Relaxed structures from a DFT study of cyclo[CH(O)CHCHCHCHCH] adsorbed on Mo(321)

They can include metastable forms and reference structures, such as a clean host or a free molecule. Learned potentials proposed many of the starting structures, and made any amorphous part.

A slab (C6H6Mo66O), relaxed in rev-vdW-DF2 with the first 30 atoms held:
79
Lattice="9.9571 0 0 -1.9914 11.1768 0 0 0 25" pbc="T T F"
Mo 0 0 6
Mo 7.966 1.863 6
Mo 5.974 3.726 6
Mo 3.983 5.588 6
Mo 1.991 7.451 6
Mo 0 9.314 6
Mo 2.987 0.532 6.841
Mo 0.996 2.395 6.841
Mo 8.961 4.258 6.841
Mo 6.97 6.121 6.841
Mo 4.978 7.983 6.841
Mo 2.987 9.846 6.841
Mo 5.974 1.065 7.683
Mo 3.983 2.927 7.683
Mo 1.991 4.79 7.683
Mo 0 6.653 7.683
Mo 7.966 8.516 7.683
Mo 5.974 10.379 7.683
Mo 8.961 1.597 8.525
Mo 6.97 3.46 8.525
Mo 4.978 5.322 8.525
Mo 2.987 7.185 8.525
Mo 0.996 9.048 8.525
Mo -0.996 10.911 8.525
Mo 3.983 0.266 9.366
Mo 1.991 2.129 9.366
Mo 0 3.992 9.366
Mo 7.966 5.854 9.366
Mo 5.974 7.717 9.366
Mo 3.983 9.58 9.366
Mo 6.999 0.793 10.217
Mo 4.995 2.663 10.204
Mo 3.003 4.522 10.217
Mo 1.018 6.39 10.222
Mo -0.974 8.251 10.226
Mo 6.987 10.112 10.223
Mo 0.038 1.307 11.071
Mo 8.012 3.171 11.062
Mo 6.015 5.037 11.066
Mo 4.016 6.905 11.065
Mo 2.022 8.767 11.08
Mo 0.033 10.627 11.052
Mo 5.008 0.003 11.867
Mo 3.003 1.863 11.875
Mo 1.025 3.718 11.89
Mo -0.954 5.569 11.901
Mo 6.993 7.426 11.897
Mo 4.995 9.317 11.931
Mo 6.041 2.377 12.746
Mo 7.964 9.823 12.749
Mo 7.986 0.529 12.801
Mo 3.989 4.241 12.761
Mo 2.006 6.089 12.785
Mo -0.006 7.981 12.763
Mo 0.993 1.094 13.479
Mo 8.98 2.971 13.479
Mo 6.94 4.821 13.49
Mo 4.937 6.672 13.477
Mo 2.976 8.504 13.5
Mo 0.978 10.436 13.529
Mo 4.08 1.696 14.238
Mo 0.001 5.272 14.233
Mo 7.918 7.142 14.207
Mo 5.962 9.022 14.218
Mo 1.989 3.438 14.347
Mo 3.867 10.943 14.326
C 2.289 0.002 15.688
H -0.007 8.997 15.727
C 0.728 9.806 15.694
C 2.123 9.476 15.842
H 1.205 0.152 15.86
O 2.977 2.383 15.885
H 2.367 8.406 15.965
C 4.671 0.671 16.268
C 3.07 10.442 16.338
C 3.16 1.014 16.418
H 5.29 1.363 16.852
H 3.882 10.113 16.993
H 2.886 1.082 17.49

A slab (C6H6Mo66O), relaxed in rev-vdW-DF2 with the first 30 atoms held:
79
Lattice="9.9571 0 0 -1.9914 11.1768 0 0 0 25" pbc="T T F"
Mo 0 0 6
Mo 7.966 1.863 6
Mo 5.974 3.726 6
Mo 3.983 5.588 6
Mo 1.991 7.451 6
Mo 0 9.314 6
Mo 2.987 0.532 6.841
Mo 0.996 2.395 6.841
Mo 8.961 4.258 6.841
Mo 6.97 6.121 6.841
Mo 4.978 7.983 6.841
Mo 2.987 9.846 6.841
Mo 5.974 1.065 7.683
Mo 3.983 2.927 7.683
Mo 1.991 4.79 7.683
Mo 0 6.653 7.683
Mo 7.966 8.516 7.683
Mo 5.974 10.379 7.683
Mo 8.961 1.597 8.525
Mo 6.97 3.46 8.525
Mo 4.978 5.322 8.525
Mo 2.987 7.185 8.525
Mo 0.996 9.048 8.525
Mo -0.996 10.911 8.525
Mo 3.983 0.266 9.366
Mo 1.991 2.129 9.366
Mo 0 3.992 9.366
Mo 7.966 5.854 9.366
Mo 5.974 7.717 9.366
Mo 3.983 9.58 9.366
Mo 6.996 0.789 10.22
Mo 5.005 2.65 10.206
Mo 3.002 4.528 10.215
Mo 1.017 6.375 10.201
Mo -0.982 8.244 10.223
Mo 6.991 10.104 10.225
Mo 2.013 8.748 11.028
Mo 0.039 1.305 11.082
Mo 8.014 3.163 11.071
Mo 6.016 5.044 11.063
Mo 4.007 6.902 11.075
Mo 0.034 10.617 11.069
Mo 3.027 1.838 11.895
Mo 1.035 3.713 11.921
Mo -0.952 5.578 11.893
Mo 7.024 7.45 11.898
Mo 5.022 9.289 11.884
Mo 3.016 11.145 11.907
Mo 4.067 4.197 12.726
Mo 0.017 7.96 12.744
Mo 7.982 0.473 12.79
Mo 6.03 2.358 12.776
Mo 2.051 6.117 12.783
Mo 7.978 9.845 12.799
Mo 0.976 1.083 13.504
Mo 8.968 2.952 13.496
Mo 6.984 4.78 13.466
Mo 2.95 8.544 13.529
Mo 0.941 10.418 13.456
Mo 4.987 6.595 13.574
Mo 3.941 1.594 14.239
Mo 2.063 3.457 14.213
Mo 7.986 7.127 14.235
Mo 3.877 10.911 14.246
Mo -0.101 5.367 14.274
Mo 5.883 8.93 14.279
O 1.936 5.557 14.937
C 4.227 6.145 15.635
C 2.432 7.88 15.596
H 4.522 5.13 15.929
C 2.762 6.434 15.854
H 1.406 8.161 15.864
C 3.447 8.899 15.87
C 5.191 7.169 16.039
C 4.808 8.536 16.247
H 3.069 9.852 16.291
H 6.117 6.817 16.507
H 2.427 6.099 16.858
H 5.34 9.136 16.994

A slab (C6H6Mo66O), relaxed in rev-vdW-DF2 with the first 30 atoms held:
79
Lattice="9.9571 0 0 -1.9914 11.1768 0 0 0 25" pbc="T T F"
Mo 0 0 6
Mo 7.966 1.863 6
Mo 5.974 3.726 6
Mo 3.983 5.588 6
Mo 1.991 7.451 6
Mo 0 9.314 6
Mo 2.987 0.532 6.841
Mo 0.996 2.395 6.841
Mo 8.961 4.258 6.841
Mo 6.97 6.121 6.841
Mo 4.978 7.983 6.841
Mo 2.987 9.846 6.841
Mo 5.974 1.065 7.683
Mo 3.983 2.927 7.683
Mo 1.991 4.79 7.683
Mo 0 6.653 7.683
Mo 7.966 8.516 7.683
Mo 5.974 10.379 7.683
Mo 8.961 1.597 8.525
Mo 6.97 3.46 8.525
Mo 4.978 5.322 8.525
Mo 2.987 7.185 8.525
Mo 0.996 9.048 8.525
Mo -0.996 10.911 8.525
Mo 3.983 0.266 9.366
Mo 1.991 2.129 9.366
Mo 0 3.992 9.366
Mo 7.966 5.854 9.366
Mo 5.974 7.717 9.366
Mo 3.983 9.58 9.366
Mo 6.993 0.792 10.219
Mo 5 2.662 10.216
Mo 3.01 4.524 10.229
Mo 1.018 6.378 10.226
Mo -0.972 8.243 10.203
Mo 6.982 10.109 10.21
Mo 0.032 1.311 11.063
Mo 8.004 3.167 11.056
Mo 6.003 5.052 11.081
Mo 4.015 6.89 11.068
Mo 2.039 8.755 11.074
Mo 0.042 10.621 11.064
Mo 3.022 1.844 11.903
Mo 1.016 3.716 11.909
Mo -0.964 5.585 11.919
Mo 6.984 7.466 11.868
Mo 4.999 9.286 11.879
Mo 3.02 11.164 11.894
Mo 0.037 7.975 12.745
Mo 7.992 0.46 12.784
Mo 5.992 2.393 12.768
Mo 3.981 4.241 12.759
Mo 2.008 6.106 12.786
Mo 8.016 9.85 12.752
Mo 0.962 1.084 13.484
Mo 8.928 2.957 13.479
Mo 6.955 4.776 13.462
Mo 2.993 8.558 13.463
Mo 0.968 10.408 13.48
Mo 5.027 6.671 13.648
Mo 3.949 1.564 14.227
Mo 1.935 3.423 14.209
Mo 8.003 7.343 14.233
Mo 3.939 10.916 14.211
Mo -0.115 5.265 14.322
Mo 5.971 9.004 14.4
C 6.281 5.653 15.582
H 6.38 4.544 15.677
C 4.904 6.099 15.815
H 4.104 5.362 15.913
O 8.713 6.191 15.857
C 4.653 7.456 16.169
C 7.1 7.933 16.29
C 7.36 6.405 16.383
H 3.624 7.746 16.404
C 5.709 8.371 16.486
H 7.845 8.515 16.845
H 5.492 9.234 17.124
H 7.374 6.062 17.438

A slab (C6H6Mo66O), relaxed in rev-vdW-DF2 with the first 30 atoms held:
79
Lattice="9.9571 0 0 -1.9914 11.1768 0 0 0 25" pbc="T T F"
Mo 0 0 6
Mo 7.966 1.863 6
Mo 5.974 3.726 6
Mo 3.983 5.588 6
Mo 1.991 7.451 6
Mo 0 9.314 6
Mo 2.987 0.532 6.841
Mo 0.996 2.395 6.841
Mo 8.961 4.258 6.841
Mo 6.97 6.121 6.841
Mo 4.978 7.983 6.841
Mo 2.987 9.846 6.841
Mo 5.974 1.065 7.683
Mo 3.983 2.927 7.683
Mo 1.991 4.79 7.683
Mo 0 6.653 7.683
Mo 7.966 8.516 7.683
Mo 5.974 10.379 7.683
Mo 8.961 1.597 8.525
Mo 6.97 3.46 8.525
Mo 4.978 5.322 8.525
Mo 2.987 7.185 8.525
Mo 0.996 9.048 8.525
Mo -0.996 10.911 8.525
Mo 3.983 0.266 9.366
Mo 1.991 2.129 9.366
Mo 0 3.992 9.366
Mo 7.966 5.854 9.366
Mo 5.974 7.717 9.366
Mo 3.983 9.58 9.366
Mo 6.991 0.797 10.216
Mo 5.001 2.662 10.21
Mo 3.005 4.521 10.233
Mo 1.017 6.375 10.222
Mo -0.977 8.241 10.206
Mo 6.986 10.107 10.209
Mo 0.032 1.311 11.062
Mo 7.992 3.189 11.081
Mo 5.996 5.048 11.053
Mo 4.017 6.888 11.064
Mo 2.045 8.751 11.069
Mo 0.038 10.625 11.065
Mo 3.027 1.836 11.9
Mo 1.019 3.706 11.902
Mo -0.968 5.585 11.924
Mo 6.986 7.448 11.864
Mo 5.01 9.286 11.898
Mo 3.034 11.167 11.891
Mo 3.988 4.234 12.742
Mo 0.043 7.982 12.731
Mo 7.995 0.487 12.772
Mo 6.001 2.391 12.775
Mo 1.992 6.095 12.784
Mo 7.995 9.829 12.76
Mo 0.954 1.079 13.486
Mo 8.946 2.948 13.481
Mo 2.976 8.569 13.454
Mo 0.97 10.404 13.472
Mo 6.948 4.8 13.58
Mo 4.988 6.67 13.595
Mo 3.944 1.547 14.218
Mo 1.951 3.411 14.207
Mo 8.03 7.284 14.238
Mo 3.97 10.901 14.204
Mo -0.043 5.282 14.305
Mo 6.05 9.022 14.321
H 4.92 4.09 15.639
C 5.47 5.035 15.651
C 4.696 6.224 15.829
C 6.89 4.999 15.858
O -1.024 6.355 15.87
H 3.621 6.144 15.998
C 5.361 7.462 16.059
H 7.284 4.044 16.227
C 6.815 7.563 16.206
C 7.583 6.211 16.446
H 4.739 8.277 16.454
H 7.158 8.331 16.911
H 7.739 6.1 17.537

A slab (C6H6Mo66O), relaxed in rev-vdW-DF2 with the first 30 atoms held:
79
Lattice="9.9571 0 0 -1.9914 11.1768 0 0 0 25" pbc="T T F"
Mo 0 0 6
Mo 7.966 1.863 6
Mo 5.974 3.726 6
Mo 3.983 5.588 6
Mo 1.991 7.451 6
Mo 0 9.314 6
Mo 2.987 0.532 6.841
Mo 0.996 2.395 6.841
Mo 8.961 4.258 6.841
Mo 6.97 6.121 6.841
Mo 4.978 7.983 6.841
Mo 2.987 9.846 6.841
Mo 5.974 1.065 7.683
Mo 3.983 2.927 7.683
Mo 1.991 4.79 7.683
Mo 0 6.653 7.683
Mo 7.966 8.516 7.683
Mo 5.974 10.379 7.683
Mo 8.961 1.597 8.525
Mo 6.97 3.46 8.525
Mo 4.978 5.322 8.525
Mo 2.987 7.185 8.525
Mo 0.996 9.048 8.525
Mo -0.996 10.911 8.525
Mo 3.983 0.266 9.366
Mo 1.991 2.129 9.366
Mo 0 3.992 9.366
Mo 7.966 5.854 9.366
Mo 5.974 7.717 9.366
Mo 3.983 9.58 9.366
Mo 6.993 0.792 10.219
Mo 5.004 2.662 10.213
Mo 3.01 4.522 10.222
Mo 1.018 6.378 10.225
Mo -0.973 8.241 10.208
Mo 6.981 10.101 10.214
Mo 0.035 1.315 11.059
Mo 7.999 3.17 11.075
Mo 6.007 5.044 11.101
Mo 4.019 6.891 11.06
Mo 2.038 8.76 11.069
Mo 0.042 10.623 11.062
Mo 3.035 1.838 11.899
Mo 1.029 3.704 11.896
Mo -0.956 5.561 11.917
Mo 6.996 7.437 11.885
Mo 5.003 9.273 11.888
Mo 3.028 11.165 11.894
Mo 3.986 4.235 12.737
Mo 8.026 9.867 12.748
Mo 7.99 0.457 12.782
Mo 6.011 2.413 12.782
Mo 2.007 6.105 12.772
Mo 0.049 7.97 12.755
Mo 0.977 1.066 13.487
Mo 8.949 2.892 13.465
Mo 2.981 8.577 13.462
Mo 0.971 10.411 13.481
Mo 6.894 4.791 13.595
Mo 4.966 6.652 13.664
Mo 3.959 1.57 14.226
Mo 1.941 3.44 14.199
Mo 7.983 7.323 14.177
Mo 3.947 10.931 14.207
Mo -0.027 5.232 14.255
Mo 5.993 8.973 14.387
O 8.081 5.632 15.431
C 5.709 5.537 15.646
H 5.626 4.445 15.781
C 4.449 6.241 15.804
H 3.512 5.688 15.88
C 4.455 7.632 16.121
C 6.954 7.671 16.248
C 6.945 6.133 16.282
H 3.491 8.106 16.335
C 5.651 8.34 16.459
H 7.759 8.104 16.858
H 5.588 9.213 17.116
H 7.144 5.74 17.298
